Relaxed point defects in Bi2TeSe2 (R-3m)

Each is one defect in a periodic cell, named by the atoms that it adds and removes. Nearby atoms may have rearranged, and its site needn't be the most stable one. Unless it was free, the lattice is the bulk crystal's, which may come from another functional.

One Bi vacancy (Bi19Se20Te10, charge -1), loosely relaxed in r2SCAN+rVV10:
49
Lattice="-10.5889 3.6681 0 -4.2356 -4.8908 -9.9578 -6.3533 -6.1135 9.9578" pbc="T T T"
Bi -8.475 -2.406 -7.867
Bi -12.668 -2.455 -7.815
Se -14.83 -3.653 -6.353
Se -10.619 -3.617 -6.352
Se -6.394 -3.628 -6.381
Se -12.749 -0.004 -6.368
Se -12.745 -4.858 -3.605
Se -8.517 -4.864 -3.606
Se -16.931 -4.81 -3.637
Se -10.653 -1.252 -3.617
Se -6.414 -1.251 -3.601
Se -14.862 -1.185 -3.621
Bi -19.039 -6.137 -2.194
Bi -10.598 -6.061 -2.109
Bi -6.345 -6.061 -2.107
Bi -12.709 -2.417 -2.099
Bi -4.247 -2.435 -2.077
Bi -14.873 -5.899 -2.025
Bi -8.416 -2.501 -2.013
Bi -10.714 1.057 -2.034
Te -17.006 -7.346 -0.058
Te -12.743 -7.281 0.026
Te -8.494 -7.329 -0.025
Te -10.634 -3.654 0.004
Te -6.336 -3.67 0.011
Te -14.864 -3.623 -0.015
Te -12.778 -0.039 0.029
Te -8.521 0.017 -0.014
Te -4.251 0.063 -0.041
Bi -10.607 -8.598 2.073
Bi -8.315 -4.983 2.128
Bi -16.932 -4.798 2.145
Bi -6.203 -1.267 2.115
Bi -2.234 -1.278 2.124
Bi -12.623 -4.959 2.198
Bi -10.458 -1.277 2.26
Se -10.573 -6.204 3.593
Se -14.821 -6.091 3.625
Se -6.34 -6.141 3.577
Se -8.332 -2.432 3.626
Se -4.221 -2.394 3.587
Se -12.207 -2.708 4.173
Se -10.878 -3.536 5.97
Se -8.5 -7.346 6.342
Se -14.913 -3.687 6.301
Se -6.347 -3.666 6.314
Bi -12.856 -4.868 7.745
Bi -8.345 -4.972 7.806
Te -6.406 -6.069 9.782

One Bi vacancy (Bi19Se20Te10, charge +1), loosely relaxed in r2SCAN+rVV10:
49
Lattice="-10.5889 3.6681 0 -4.2356 -4.8908 -9.9578 -6.3533 -6.1135 9.9578" pbc="T T T"
Bi -12.674 -2.49 -7.887
Bi -8.471 -2.505 -7.868
Se -14.802 -3.675 -6.389
Se -10.581 -3.678 -6.376
Se -6.314 -3.657 -6.406
Se -12.636 0.051 -6.441
Se -12.689 -4.971 -3.703
Se -16.983 -4.949 -3.743
Se -14.779 -1.236 -3.724
Se -8.369 -4.97 -3.626
Se -10.638 -1.38 -3.606
Se -6.372 -1.277 -3.613
Bi -14.883 -6.176 -2.31
Bi -19.098 -6.177 -2.151
Bi -6.349 -6.157 -2.24
Bi -12.71 -2.479 -2.227
Bi -4.213 -2.454 -2.187
Bi -10.619 -6.198 -2.126
Bi -10.628 1.135 -2.079
Bi -8.405 -2.556 -2.044
Te -16.932 -7.357 -0.062
Te -8.421 -7.381 -0.084
Te -12.732 -7.346 -0.076
Te -6.287 -3.773 -0.009
Te -10.6 -3.717 0.003
Te -12.788 -0.126 0.016
Te -8.514 -0.048 -0.01
Te -4.247 -0.039 -0.041
Te -14.81 -1.867 1.867
Bi -10.625 -8.563 1.997
Bi -8.467 -4.862 1.995
Bi -16.9 -4.914 2.116
Bi -12.796 -4.917 2.132
Bi -10.576 -1.218 2.064
Bi -6.23 -1.317 2.163
Bi -2.211 -1.306 2.153
Se -6.226 -6.156 3.541
Se -10.709 -6.087 3.503
Se -12.863 -2.495 3.574
Se -8.456 -2.49 3.557
Se -14.844 -6.182 3.652
Se -4.215 -2.334 3.673
Se -10.69 -3.634 6.249
Se -8.48 -7.363 6.279
Se -14.903 -3.784 6.348
Se -6.382 -3.717 6.304
Bi -12.759 -4.926 7.838
Bi -8.462 -4.941 7.816
Te -6.386 -6.145 9.847

One Bi vacancy (Bi19Se20Te10, charge +3), loosely relaxed in r2SCAN+rVV10:
49
Lattice="-10.5889 3.6681 0 -4.2356 -4.8908 -9.9578 -6.3533 -6.1135 9.9578" pbc="T T T"
Te -14.855 -1.263 -9.889
Bi -8.466 -2.539 -7.754
Bi -12.677 -2.491 -7.695
Se -10.577 -3.749 -6.28
Se -6.315 -3.669 -6.27
Se -12.668 0.022 -6.31
Se -14.834 -3.626 -6.24
Se -16.986 -4.916 -3.583
Se -12.761 -4.907 -3.607
Se -8.512 -4.927 -3.612
Se -10.561 -1.259 -3.613
Se -14.849 -1.227 -3.643
Se -6.359 -1.243 -3.642
Bi -10.54 1.255 -2.272
Bi -12.801 -2.449 -2.216
Bi -10.615 -6.151 -2.092
Bi -19.08 -6.073 -2.125
Bi -14.823 -6.065 -2.05
Bi -6.41 -6.124 -2.109
Bi -8.465 -2.487 -2.098
Bi -4.277 -2.441 -2.119
Te -8.497 -7.346 -0.016
Te -6.273 -3.693 0
Te -14.814 -3.57 0.02
Te -4.26 -0.01 0.012
Te -16.973 -7.314 0.131
Te -12.736 -7.337 0.064
Te -10.558 -3.673 0.118
Te -12.655 0.036 0.053
Te -8.518 -0.005 0.104
Se -14.437 -0.972 1.907
Bi -16.956 -5.058 2.043
Bi -10.58 -8.552 2.149
Bi -12.847 -4.929 2.082
Bi -8.654 -4.83 2.066
Bi -6.389 -1.289 2.051
Bi -2.037 -1.162 2.142
Bi -10.532 -1.128 2.196
Se -13.006 -2.226 3.445
Se -4.19 -2.771 3.455
Se -14.875 -6.165 3.624
Se -10.652 -6.045 3.596
Se -8.516 -2.453 3.63
Se -8.424 -7.299 6.299
Se -14.826 -3.675 6.264
Se -6.365 -3.688 6.343
Se -10.662 -3.654 6.362
Bi -12.684 -4.942 7.773
Bi -8.474 -4.913 7.86

One Bi vacancy (Bi19Se20Te10, atomic moments summing to 0.6 μB), loosely relaxed in r2SCAN+rVV10:
49
Lattice="-10.5889 3.6681 0 -4.2356 -4.8908 -9.9578 -6.3533 -6.1135 9.9578" pbc="T T T"
Bi -12.708 -2.471 -7.802
Bi -8.541 -2.499 -7.794
Se -14.847 -3.665 -6.342
Se -10.621 -3.744 -6.33
Se -6.41 -3.74 -6.329
Se -12.718 -0.032 -6.311
Se -8.508 -4.984 -3.611
Se -16.945 -4.921 -3.569
Se -12.743 -4.93 -3.582
Se -14.863 -1.279 -3.601
Se -10.623 -1.293 -3.565
Se -6.416 -1.262 -3.593
Bi -19.114 -6.175 -2.139
Bi -10.625 -6.177 -2.128
Bi -6.411 -6.172 -2.086
Bi -12.782 -2.459 -2.145
Bi -4.328 -2.445 -2.107
Bi -10.73 1.146 -2.078
Bi -14.863 -6.051 -1.99
Bi -8.428 -2.508 -2.041
Te -12.726 -0.02 -0.056
Te -8.518 -7.386 0.028
Te -16.984 -7.326 0.036
Te -6.319 -3.734 0.024
Te -8.475 -0.053 0.04
Te -4.283 -0.027 0.011
Te -0.025 -0.019 0.022
Te -12.732 -7.352 0.077
Te -10.577 -3.753 0.112
Te -14.869 -3.629 0.06
Bi -12.873 -4.933 2.107
Bi -8.62 -4.935 2.074
Bi -6.447 -1.34 2.072
Bi -2.141 -1.283 2.058
Bi -10.677 -1.183 2.095
Bi -10.636 -8.617 2.177
Bi -17.017 -4.799 2.232
Se -14.802 -1.21 2.593
Se -10.669 -6.106 3.605
Se -4.213 -2.693 3.627
Se -8.571 -2.479 3.576
Se -12.924 -2.299 3.641
Se -14.906 -6.127 3.651
Se -8.491 -7.342 6.319
Se -14.86 -3.655 6.324
Se -6.418 -3.737 6.335
Se -10.643 -3.644 6.357
Bi -8.553 -4.923 7.825
Bi -12.772 -4.792 7.83

One Bi vacancy (Bi19Se20Te10, charge +2, atomic moments summing to 0.6 μB), loosely relaxed in r2SCAN+rVV10:
49
Lattice="-10.5889 3.6681 0 -4.2356 -4.8908 -9.9578 -6.3533 -6.1135 9.9578" pbc="T T T"
Te -14.855 -1.26 -9.894
Bi -8.5 -2.571 -7.733
Bi -12.726 -2.505 -7.693
Se -10.618 -3.769 -6.262
Se -14.883 -3.66 -6.263
Se -6.364 -3.743 -6.282
Se -12.698 -0.01 -6.302
Se -8.532 -4.952 -3.579
Se -12.781 -4.94 -3.587
Se -10.614 -1.286 -3.583
Se -6.423 -1.272 -3.633
Se -14.89 -1.242 -3.619
Se -16.98 -4.92 -3.547
Bi -12.82 -2.442 -2.193
Bi -10.66 1.183 -2.152
Bi -10.646 -6.182 -2.097
Bi -6.426 -6.152 -2.064
Bi -19.107 -6.133 -2.119
Bi -4.312 -2.461 -2.084
Bi -14.846 -6.062 -2.007
Bi -8.485 -2.516 -2.042
Te -8.532 -7.369 0.019
Te -6.328 -3.713 0.034
Te -12.706 0.006 -0.04
Te -4.3 -0.026 0.035
Te -12.758 -7.353 0.103
Te -16.993 -7.349 0.133
Te -10.615 -3.712 0.117
Te -14.851 -3.609 0.054
Te -8.507 -0.023 0.096
Bi -16.976 -5.075 2.013
Bi -12.88 -4.968 2.121
Bi -8.684 -4.841 2.053
Bi -6.449 -1.318 2.087
Bi -2.108 -1.234 2.077
Bi -10.632 -1.135 2.145
Bi -10.615 -8.593 2.176
Se -14.621 -1.087 2.277
Se -14.912 -6.184 3.645
Se -10.68 -6.078 3.612
Se -4.214 -2.721 3.565
Se -8.594 -2.451 3.615
Se -12.973 -2.256 3.573
Se -8.482 -7.331 6.33
Se -14.855 -3.676 6.299
Se -10.669 -3.671 6.38
Se -6.402 -3.731 6.358
Bi -12.758 -4.947 7.736
Bi -8.533 -4.943 7.871

One Bi vacancy (Bi19Se20Te10, charge +3), relaxed in HSE06:
49
Lattice="-10.5889 3.6681 0 -4.2356 -4.8908 -9.9578 -6.3533 -6.1135 9.9578" pbc="T T T"
Te -14.855 -1.254 -9.887
Bi -8.475 -2.545 -7.791
Bi -12.66 -2.472 -7.73
Se -12.673 0.015 -6.355
Se -10.577 -3.754 -6.347
Se -6.306 -3.651 -6.32
Se -14.803 -3.609 -6.288
Se -12.765 -4.887 -3.564
Se -8.508 -4.912 -3.555
Se -14.857 -1.237 -3.599
Se -10.577 -1.239 -3.569
Se -6.354 -1.248 -3.59
Se -16.993 -4.912 -3.539
Bi -10.555 1.254 -2.27
Bi -12.818 -2.451 -2.193
Bi -19.081 -6.064 -2.114
Bi -10.606 -6.14 -2.066
Bi -6.418 -6.122 -2.081
Bi -8.473 -2.489 -2.051
Bi -4.312 -2.46 -2.077
Bi -14.822 -6.034 -2.012
Te -8.493 -7.346 -0.026
Te -6.299 -3.682 -0.041
Te -14.833 -3.618 -0.011
Te -4.259 -0.018 0.006
Te -16.963 -7.316 0.118
Te -12.733 -7.327 0.065
Te -10.567 -3.66 0.108
Te -12.715 -0.002 0.129
Te -8.518 -0.009 0.12
Bi -16.949 -5.1 2.018
Bi -12.857 -4.968 2.01
Bi -8.694 -4.815 2.028
Bi -6.408 -1.286 1.981
Se -14.37 -0.933 2.021
Bi -10.571 -8.554 2.112
Bi -1.99 -1.128 2.113
Bi -10.501 -1.115 2.175
Se -4.166 -2.757 3.444
Se -12.989 -2.205 3.443
Se -10.651 -6.05 3.532
Se -14.864 -6.18 3.571
Se -8.503 -2.455 3.58
Se -8.421 -7.298 6.331
Se -14.854 -3.696 6.31
Se -10.657 -3.693 6.409
Se -6.366 -3.677 6.399
Bi -12.664 -4.947 7.778
Bi -8.482 -4.948 7.855

One Bi vacancy (Bi19Se20Te10, charge +2, atomic moments summing to 0.7 μB), relaxed in HSE06:
49
Lattice="-10.5889 3.6681 0 -4.2356 -4.8908 -9.9578 -6.3533 -6.1135 9.9578" pbc="T T T"
Te -14.852 -1.258 -9.89
Bi -8.506 -2.58 -7.766
Bi -12.718 -2.497 -7.729
Se -10.619 -3.772 -6.327
Se -14.864 -3.653 -6.314
Se -6.359 -3.733 -6.335
Se -12.711 -0.021 -6.348
Se -14.892 -1.251 -3.568
Se -6.418 -1.266 -3.574
Se -16.99 -4.921 -3.502
Se -12.78 -4.921 -3.531
Se -8.532 -4.94 -3.524
Se -10.635 -1.265 -3.537
Bi -12.827 -2.427 -2.165
Bi -10.643 -6.172 -2.065
Bi -19.112 -6.132 -2.106
Bi -10.675 1.182 -2.145
Bi -6.443 -6.159 -2.039
Bi -14.844 -6.032 -1.971
Bi -8.481 -2.518 -2.006
Bi -4.326 -2.479 -2.035
Te -8.529 -7.367 0.018
Te -6.347 -3.703 0.001
Te -14.868 -3.64 0.032
Te -12.713 0.008 -0.027
Te -4.294 -0.04 0.037
Te -16.99 -7.35 0.127
Te -12.757 -7.347 0.102
Te -10.624 -3.705 0.11
Te -8.507 -0.032 0.113
Bi -16.98 -5.114 1.996
Bi -8.735 -4.83 2.026
Bi -6.471 -1.314 2.029
Bi -2.079 -1.218 2.042
Bi -10.613 -8.603 2.139
Bi -12.891 -5.001 2.06
Bi -10.618 -1.126 2.121
Se -14.543 -1.042 2.325
Se -4.182 -2.716 3.539
Se -14.904 -6.199 3.595
Se -10.686 -6.086 3.552
Se -8.596 -2.449 3.565
Se -12.956 -2.234 3.562
Se -8.483 -7.333 6.372
Se -14.848 -3.683 6.352
Se -10.664 -3.707 6.427
Se -6.405 -3.721 6.417
Bi -12.74 -4.946 7.751
Bi -8.544 -4.969 7.874

One Bi vacancy (Bi19Se20Te10, charge +1), relaxed in HSE06:
49
Lattice="-10.5889 3.6681 0 -4.2356 -4.8908 -9.9578 -6.3533 -6.1135 9.9578" pbc="T T T"
Bi -12.663 -2.494 -7.902
Bi -8.473 -2.501 -7.892
Se -6.317 -3.648 -6.464
Se -12.629 0.039 -6.486
Se -14.804 -3.67 -6.447
Se -10.577 -3.655 -6.419
Se -16.965 -4.932 -3.697
Se -14.783 -1.239 -3.67
Se -12.701 -4.969 -3.642
Se -8.349 -4.969 -3.579
Se -10.661 -1.381 -3.557
Se -6.367 -1.278 -3.561
Bi -14.892 -6.159 -2.28
Bi -6.361 -6.162 -2.21
Bi -12.717 -2.451 -2.213
Bi -4.213 -2.442 -2.171
Bi -19.104 -6.183 -2.126
Bi -10.632 -6.215 -2.098
Bi -8.365 -2.577 -1.99
Bi -10.656 1.104 -2.036
Te -16.947 -7.385 -0.07
Te -12.708 -7.373 -0.085
Te -8.423 -7.382 -0.087
Te -10.583 -3.72 0.016
Te -6.305 -3.74 -0.002
Te -12.779 -0.102 0.007
Te -8.525 -0.038 -0.009
Te -4.246 -0.033 -0.049
Bi -8.479 -4.815 1.932
Te -14.814 -1.933 1.939
Bi -10.634 -8.554 1.964
Bi -10.565 -1.177 1.999
Bi -16.913 -4.955 2.09
Bi -12.785 -4.953 2.123
Bi -6.216 -1.302 2.135
Bi -2.217 -1.291 2.109
Se -6.197 -6.214 3.495
Se -10.715 -6.099 3.46
Se -12.882 -2.543 3.536
Se -8.454 -2.469 3.482
Se -14.845 -6.195 3.608
Se -4.21 -2.282 3.639
Se -8.493 -7.374 6.331
Se -6.38 -3.718 6.348
Se -10.693 -3.596 6.299
Se -14.904 -3.784 6.405
Bi -8.446 -4.956 7.849
Bi -12.762 -4.898 7.835
Te -6.38 -6.14 9.827

One Bi vacancy (Bi19Se20Te10, atomic moments summing to 0.7 μB), relaxed in HSE06:
49
Lattice="-10.5889 3.6681 0 -4.2356 -4.8908 -9.9578 -6.3533 -6.1135 9.9578" pbc="T T T"
Bi -12.717 -2.476 -7.842
Bi -8.538 -2.518 -7.83
Se -14.843 -3.65 -6.39
Se -10.627 -3.743 -6.397
Se -6.407 -3.742 -6.385
Se -12.723 -0.051 -6.372
Se -14.881 -1.289 -3.561
Se -8.503 -4.979 -3.537
Se -16.94 -4.923 -3.516
Se -12.722 -4.917 -3.521
Se -10.638 -1.29 -3.5
Se -6.414 -1.288 -3.54
Bi -19.116 -6.17 -2.114
Bi -10.62 -6.178 -2.09
Bi -6.425 -6.185 -2.053
Bi -4.356 -2.452 -2.071
Bi -12.813 -2.443 -2.135
Bi -14.854 -6.03 -1.953
Bi -8.403 -2.503 -2.008
Bi -10.759 1.132 -2.047
Te -8.509 -7.385 0.04
Te -16.975 -7.336 0.025
Te -6.323 -3.737 0.02
Te -8.459 -0.06 0.042
Te -12.735 -0.018 -0.045
Te -4.284 -0.044 0.012
Te -10.596 3.654 0.016
Te -12.733 -7.34 0.089
Te -10.607 -3.738 0.107
Te -14.877 -3.641 0.058
Bi -8.692 -4.894 2.004
Bi -6.468 -1.337 2.032
Bi -2.125 -1.268 2.017
Bi -10.638 -8.621 2.137
Bi -12.894 -4.948 2.074
Bi -10.67 -1.146 2.064
Bi -17.007 -4.872 2.189
Se -14.738 -1.179 2.563
Se -10.675 -6.108 3.539
Se -8.587 -2.467 3.517
Se -14.905 -6.159 3.598
Se -4.166 -2.7 3.561
Se -12.902 -2.258 3.593
Se -8.513 -7.35 6.387
Se -14.835 -3.652 6.403
Se -10.618 -3.658 6.429
Se -6.424 -3.719 6.401
Bi -8.558 -4.935 7.855
Bi -12.75 -4.778 7.872

One Bi vacancy (Bi19Se20Te10, charge -1), loosely relaxed in HSE06:
49
Lattice="-10.5889 3.6681 0 -4.2356 -4.8908 -9.9578 -6.3533 -6.1135 9.9578" pbc="T T T"
Bi -8.465 -2.405 -7.899
Bi -12.655 -2.461 -7.831
Se -14.82 -3.664 -6.406
Se -10.615 -3.603 -6.396
Se -6.4 -3.63 -6.437
Se -12.749 -0.01 -6.422
Se -16.931 -4.803 -3.589
Se -14.867 -1.18 -3.559
Se -10.672 -1.25 -3.565
Se -8.52 -4.872 -3.547
Se -12.736 -4.848 -3.546
Se -6.42 -1.252 -3.546
Bi -19.038 -6.142 -2.168
Bi -10.599 -6.057 -2.073
Bi -6.346 -6.065 -2.08
Bi -12.707 -2.417 -2.072
Bi -4.248 -2.428 -2.054
Bi -14.88 -5.888 -2.008
Bi -8.416 -2.499 -1.984
Bi -10.721 1.044 -1.995
Te -17.003 -7.352 -0.065
Te -12.743 -7.273 0.032
Te -8.494 -7.333 -0.017
Te -10.64 -3.654 0.001
Te -6.357 -3.657 0.009
Te -14.873 -3.646 -0.027
Te -12.771 -0.029 0.017
Te -8.523 0.017 -0.015
Te -4.25 0.064 -0.037
Bi -10.612 -8.595 2.059
Bi -8.318 -4.997 2.095
Bi -16.932 -4.808 2.11
Bi -6.197 -1.256 2.088
Bi -2.235 -1.273 2.087
Bi -12.599 -4.979 2.186
Bi -10.423 -1.279 2.248
Se -6.367 -6.163 3.528
Se -4.22 -2.357 3.546
Se -10.569 -6.21 3.565
Se -14.814 -6.089 3.57
Se -8.316 -2.441 3.584
Se -12.193 -2.724 4.152
Se -10.938 -3.523 5.945
Se -14.913 -3.675 6.337
Se -8.5 -7.348 6.393
Se -6.344 -3.668 6.371
Bi -12.867 -4.846 7.733
Bi -8.319 -4.99 7.847
Te -6.404 -6.058 9.783

One Bi vacancy (Bi19Se20Te10, charge -3), relaxed in HSE06:
49
Lattice="-10.5889 3.6681 0 -4.2356 -4.8908 -9.9578 -6.3533 -6.1135 9.9578" pbc="T T T"
Bi -12.731 -2.46 -7.904
Bi -8.47 -2.396 -7.891
Se -14.838 -3.694 -6.422
Se -10.568 -3.63 -6.441
Se -6.372 -3.635 -6.445
Se -12.733 -0.004 -6.45
Se -16.942 -4.876 -3.556
Se -12.709 -4.885 -3.56
Se -14.849 -1.225 -3.56
Se -8.48 -4.89 -3.542
Se -10.626 -1.238 -3.52
Se -6.364 -1.245 -3.538
Bi -19.102 -6.161 -2.119
Bi -10.598 -6.104 -2.111
Bi -6.339 -6.105 -2.082
Bi -12.684 -2.437 -2.075
Bi -4.239 -2.447 -2.084
Bi -14.849 -6.004 -2.023
Bi -8.377 -2.489 -1.987
Bi -10.693 1.127 -1.996
Te -16.951 -7.344 -0.037
Te -12.712 -7.34 -0.045
Te -8.479 -7.33 -0.02
Te -14.85 -3.66 -0.041
Te -10.61 -3.672 -0.042
Te -6.355 -3.68 -0.012
Te -12.723 -0.024 -0.016
Te -8.459 0.013 -0.049
Te -4.233 0.016 -0.013
Bi -10.602 -8.558 2.057
Bi -8.357 -4.965 2.137
Bi -16.928 -4.781 2.124
Bi -12.665 -4.774 2.139
Bi -10.612 -1.308 2.136
Bi -6.264 -1.285 2.13
Bi -2.213 -1.279 2.113
Se -10.59 -6.12 3.535
Se -4.221 -2.372 3.537
Se -6.402 -6.157 3.565
Se -14.815 -6.046 3.558
Se -12.583 -2.474 3.562
Se -8.403 -2.473 3.568
Se -8.516 -7.375 6.416
Se -14.827 -3.659 6.381
Se -10.577 -3.689 6.406
Se -6.363 -3.675 6.372
Bi -8.529 -4.865 7.846
Bi -12.749 -4.846 7.842
Te -16.924 -2.44 9.926

Bi in place of one Se atom (Bi21Se19Te10, charge +1), relaxed in r2SCAN+rVV10:
50
Lattice="-10.5889 3.6681 0 -4.2356 -4.8908 -9.9578 -6.3533 -6.1135 9.9578" pbc="T T T"
Bi -8.574 -2.439 -7.913
Bi -12.755 -2.524 -7.81
Se -14.846 -3.72 -6.367
Se -6.446 -3.625 -6.359
Se -10.6 -3.659 -6.34
Se -13.007 -0.167 -6.064
Bi -14.75 -1.185 -4.188
Se -12.724 -4.925 -3.654
Se -10.498 -1.24 -3.671
Se -16.984 -4.911 -3.59
Se -8.466 -4.925 -3.584
Se -6.371 -1.196 -3.619
Bi -12.608 -2.397 -2.331
Bi -4.187 -2.381 -2.257
Bi -19.128 -6.166 -2.161
Bi -14.867 -6.128 -2.081
Bi -10.664 -6.113 -2.14
Bi -8.417 -2.451 -2.073
Bi -10.595 1.239 -2.097
Bi -6.566 -6.234 -2.004
Te -8.454 -7.358 -0.059
Te -10.581 -10.991 -0.016
Te -16.993 -7.291 0.008
Te -12.687 -7.297 0.031
Te -10.523 -3.714 0.05
Te -6.288 -3.668 0.002
Te -12.688 -0.017 -0.009
Te -8.45 0.004 -0.001
Te -4.241 0.061 0.049
Te -14.811 -3.669 0.123
Bi -2.147 -1.269 2.038
Bi -8.428 -4.853 2.073
Bi -16.728 -4.76 2.119
Bi -10.579 -1.298 2.073
Bi -6.346 -1.248 2.113
Bi -10.715 -8.587 2.227
Bi -12.618 -4.894 2.182
Bi -14.752 -1.176 2.169
Se -14.781 -6.055 3.621
Se -6.241 -6.059 3.632
Se -8.439 -2.462 3.611
Se -4.195 -2.386 3.639
Se -10.535 -6.134 3.653
Se -12.636 -2.413 3.653
Se -8.417 -7.269 6.32
Se -14.833 -3.707 6.331
Se -6.396 -3.676 6.323
Se -10.6 -3.637 6.362
Bi -12.713 -4.864 7.868
Bi -8.486 -4.855 7.869

Bi in place of one Se atom (Bi21Se19Te10, atomic moments summing to 0.7 μB), relaxed in r2SCAN+rVV10:
50
Lattice="-10.5889 3.6681 0 -4.2356 -4.8908 -9.9578 -6.3533 -6.1135 9.9578" pbc="T T T"
Bi -8.516 -2.46 -7.868
Bi -12.714 -2.475 -7.821
Se -14.832 -3.688 -6.356
Se -6.385 -3.652 -6.372
Se -10.602 -3.665 -6.332
Se -12.795 -0.061 -6.246
Bi -14.788 -1.219 -4.113
Se -16.975 -4.923 -3.605
Se -12.705 -4.943 -3.626
Se -8.495 -4.912 -3.612
Se -10.533 -1.241 -3.648
Se -6.386 -1.206 -3.623
Bi -12.652 -2.421 -2.274
Bi -6.42 -6.142 -2.173
Bi -4.219 -2.411 -2.237
Bi -19.093 -6.129 -2.105
Bi -14.844 -6.112 -2.083
Bi -10.609 -6.124 -2.1
Bi -8.446 -2.452 -2.074
Bi -10.608 1.23 -2.097
Te -8.464 -7.357 0.014
Te -16.972 -7.314 0.018
Te -12.707 -7.308 0.033
Te -6.314 -3.675 0.005
Te -12.705 -0.019 -0.014
Te -8.469 -0.004 -0.004
Te -0.006 -0.001 -0.001
Te -14.83 -3.665 0.074
Te -10.536 -3.709 0.057
Te -4.245 0.054 0.052
Bi -10.593 -8.545 2.149
Bi -8.454 -4.867 2.088
Bi -16.835 -4.814 2.128
Bi -10.594 -1.274 2.086
Bi -2.138 -1.251 2.065
Bi -14.795 -1.207 2.148
Bi -6.347 -1.249 2.116
Bi -12.677 -4.89 2.157
Se -14.801 -6.067 3.627
Se -10.561 -6.118 3.644
Se -6.279 -6.085 3.64
Se -12.669 -2.417 3.644
Se -8.457 -2.444 3.617
Se -4.221 -2.41 3.634
Se -8.446 -7.289 6.327
Se -14.834 -3.681 6.355
Se -10.604 -3.651 6.365
Se -6.378 -3.679 6.354
Bi -12.723 -4.874 7.864
Bi -8.49 -4.867 7.872

Bi in place of one Se atom (Bi21Se19Te10, charge +1), relaxed in HSE06:
50
Lattice="-10.5889 3.6681 0 -4.2356 -4.8908 -9.9578 -6.3533 -6.1135 9.9578" pbc="T T T"
Bi -8.568 -2.447 -7.939
Bi -12.763 -2.534 -7.819
Se -14.846 -3.718 -6.407
Se -10.601 -3.66 -6.394
Se -6.437 -3.63 -6.395
Se -13.035 -0.186 -6.073
Bi -14.724 -1.168 -4.2
Se -12.722 -4.911 -3.599
Se -10.502 -1.244 -3.622
Se -6.368 -1.198 -3.564
Se -16.987 -4.917 -3.548
Se -8.475 -4.927 -3.544
Bi -12.604 -2.386 -2.324
Bi -4.18 -2.38 -2.252
Bi -19.13 -6.163 -2.136
Bi -14.881 -6.132 -2.052
Bi -10.669 -6.111 -2.115
Bi -10.599 1.245 -2.064
Bi -6.593 -6.244 -1.991
Bi -8.415 -2.459 -2.044
Te -8.451 -7.358 -0.061
Te -16.992 -7.292 0.011
Te -12.686 -7.297 0.032
Te -10.521 -3.713 0.046
Te -6.281 -3.668 0.001
Te -12.689 -0.012 -0.009
Te -8.449 0.009 -0.003
Te -4.24 0.059 0.049
Te -14.816 -3.672 0.124
Bi -8.425 -4.844 2.04
Bi -10.581 -1.294 2.048
Bi -2.146 -1.281 2.008
Bi -16.695 -4.746 2.11
Bi -6.345 -1.251 2.085
Bi -14.75 -1.186 2.145
Bi -10.728 -8.595 2.222
Bi -12.619 -4.896 2.157
Se -10.536 -6.139 3.598
Se -14.765 -6.045 3.584
Se -6.226 -6.047 3.592
Se -8.436 -2.465 3.558
Se -12.631 -2.413 3.602
Se -4.197 -2.391 3.582
Se -8.42 -7.264 6.365
Se -14.835 -3.704 6.384
Se -6.402 -3.675 6.376
Se -10.603 -3.631 6.416
Bi -12.718 -4.859 7.897
Bi -8.489 -4.851 7.895
Te -6.345 -6.103 9.936

Bi in place of one Se atom (Bi21Se19Te10, atomic moments summing to 0.7 μB), relaxed in HSE06:
50
Lattice="-10.5889 3.6681 0 -4.2356 -4.8908 -9.9578 -6.3533 -6.1135 9.9578" pbc="T T T"
Bi -8.502 -2.47 -7.885
Bi -12.722 -2.472 -7.835
Se -14.832 -3.678 -6.4
Se -10.605 -3.662 -6.393
Se -6.376 -3.657 -6.411
Se -12.81 -0.071 -6.287
Bi -14.788 -1.215 -4.093
Se -12.707 -4.931 -3.572
Se -8.494 -4.919 -3.556
Se -10.543 -1.241 -3.593
Se -6.381 -1.206 -3.564
Se -16.979 -4.915 -3.546
Bi -12.656 -2.415 -2.253
Bi -6.428 -6.141 -2.151
Bi -4.225 -2.424 -2.218
Bi -19.099 -6.132 -2.084
Bi -14.845 -6.108 -2.061
Bi -10.618 -6.126 -2.079
Bi -8.445 -2.451 -2.051
Bi -10.609 1.236 -2.069
Te -8.456 -7.357 0.006
Te -16.967 -7.314 0.02
Te -12.709 -7.308 0.032
Te -6.309 -3.679 0.008
Te -12.705 -0.015 -0.014
Te -8.47 -0.003 -0.006
Te -0.008 -0.001 -0.006
Te -4.243 0.052 0.047
Te -14.836 -3.669 0.072
Te -10.531 -3.707 0.058
Bi -2.13 -1.246 2.045
Bi -10.594 -8.557 2.135
Bi -12.679 -4.891 2.133
Bi -8.446 -4.866 2.062
Bi -16.827 -4.812 2.112
Bi -10.59 -1.261 2.07
Bi -6.346 -1.251 2.089
Bi -14.791 -1.217 2.122
Se -14.799 -6.062 3.577
Se -10.558 -6.123 3.578
Se -6.268 -6.083 3.586
Se -12.664 -2.416 3.583
Se -8.456 -2.446 3.557
Se -4.218 -2.415 3.566
Se -8.456 -7.293 6.387
Se -14.835 -3.681 6.411
Se -6.383 -3.681 6.408
Se -10.605 -3.648 6.43
Bi -12.731 -4.87 7.889
Bi -8.49 -4.866 7.896
